Relaxed structures: PtSnTe

Films of PtSnTe with (100) faces were cut to different thicknesses. Each has the bulk's composition, and bare surfaces. The in-plane lattice was held at the bulk's, and all atoms relaxed.

The (100) surface of PtSnTe (Pca21), 6.5 Å film, relaxed in r2SCAN:
12
Lattice="6.5666 0 0 0 6.5289 0 0 0 17.9376" pbc="T T F"
Te 2.544 2.369 6.49
Sn 5.913 1.023 7.03
Pt 1.645 0.05 7.485
Pt 4.83 3.214 7.66
Te 4.025 5.67 7.796
Sn 0.744 4.108 7.936
Sn 0.744 0.844 10.002
Te 4.025 2.405 10.141
Pt 4.83 6.479 10.278
Pt 1.645 3.315 10.453
Sn 5.913 4.287 10.908
Te 2.544 5.634 11.448

The (100) surface of PtSnTe (Pca21), 6.5 Å film, relaxed in PBEsol:
12
Lattice="6.5103 0 0 0 6.4797 0 0 0 17.9376" pbc="T T F"
Te 2.521 2.348 6.511
Sn 5.866 1.02 6.987
Pt 1.639 0.048 7.487
Pt 4.774 3.187 7.675
Te 3.998 5.627 7.827
Sn 0.733 4.081 7.97
Sn 0.733 0.841 9.967
Te 3.998 2.387 10.11
Pt 4.774 6.427 10.262
Pt 1.639 3.288 10.451
Sn 5.866 4.26 10.951
Te 2.521 5.587 11.426

The (100) surface of PtSnTe (Pca21), 9.7 Å film, relaxed in r2SCAN:
18
Lattice="6.5666 0 0 0 6.5289 0 0 0 21.1843" pbc="T T F"
Te 2.584 2.389 6.48
Sn 6.043 1.046 6.783
Pt 1.741 0.032 7.521
Pt 4.93 3.214 7.535
Te 4.178 5.702 7.89
Sn 0.843 4.085 8.085
Sn 0.74 0.882 9.84
Te 4.087 2.419 9.884
Pt 1.632 3.252 10.594
Pt 4.935 6.516 10.59
Sn 5.826 4.146 11.344
Te 2.479 5.684 11.3
Sn 5.723 0.821 13.099
Te 2.388 2.437 13.295
Pt 1.637 6.478 13.649
Pt 4.826 3.296 13.664
Sn 0.524 4.31 14.401
Te 3.983 5.653 14.705

The (100) surface of PtSnTe (Pca21), 9.7 Å film, relaxed in PBEsol:
18
Lattice="6.5103 0 0 0 6.4797 0 0 0 21.1843" pbc="T T F"
Te 2.622 2.35 6.515
Sn 6.065 1.048 6.789
Pt 1.798 0.019 7.545
Pt 4.932 3.196 7.559
Te 4.212 5.664 7.941
Sn 0.89 4.053 8.122
Sn 0.731 0.886 9.827
Te 4.052 2.406 9.88
Pt 1.639 3.224 10.626
Pt 4.872 6.464 10.558
Te 2.459 5.646 11.304
Sn 5.779 4.126 11.358
Sn 5.62 0.813 13.062
Te 2.299 2.424 13.243
Pt 4.712 3.259 13.639
Pt 1.578 6.436 13.626
Sn 0.445 4.287 14.395
Te 3.888 5.59 14.669

The (100) surface of PtSnTe (Pca21), 13.0 Å film, relaxed in r2SCAN:
24
Lattice="6.5666 0 0 0 6.5289 0 0 0 24.4311" pbc="T T F"
Te 2.539 2.429 6.433
Sn 6.013 1.079 6.743
Pt 1.707 0.059 7.509
Pt 4.895 3.252 7.481
Te 4.155 5.733 7.92
Sn 0.803 4.101 8.092
Sn 0.684 0.864 9.817
Te 4.035 2.418 9.816
Pt 1.565 3.24 10.576
Pt 4.881 6.48 10.591
Sn 5.725 4.065 11.41
Te 2.398 5.679 11.359
Sn 5.725 0.801 13.021
Te 2.398 2.414 13.073
Pt 4.881 3.216 13.841
Pt 1.565 6.505 13.855
Sn 0.684 4.128 14.614
Te 4.035 5.682 14.615
Sn 0.803 0.836 16.339
Te 4.155 2.468 16.511
Pt 1.707 3.324 16.922
Pt 4.895 6.516 16.95
Sn 6.013 4.343 17.688
Te 2.539 5.693 17.998

The (100) surface of PtSnTe (Pca21), 13.0 Å film, relaxed in PBEsol:
24
Lattice="6.5103 0 0 0 6.4797 0 0 0 24.4311" pbc="T T F"
Te 2.536 2.387 6.481
Sn 5.99 1.07 6.773
Pt 1.726 0.044 7.536
Pt 4.856 3.231 7.512
Te 4.14 5.687 7.981
Sn 0.805 4.068 8.129
Sn 0.655 0.873 9.816
Te 3.977 2.4 9.832
Pt 1.55 3.223 10.605
Pt 4.804 6.431 10.585
Sn 5.661 4.044 11.434
Te 2.36 5.643 11.37
Sn 5.661 0.805 12.997
Te 2.36 2.403 13.061
Pt 4.804 3.192 13.846
Pt 1.55 6.463 13.826
Sn 0.655 4.113 14.616
Te 3.977 5.64 14.599
Sn 0.805 0.828 16.303
Te 4.14 2.447 16.45
Pt 1.726 3.284 16.895
Pt 4.856 6.47 16.919
Sn 5.99 4.31 17.658
Te 2.536 5.627 17.951
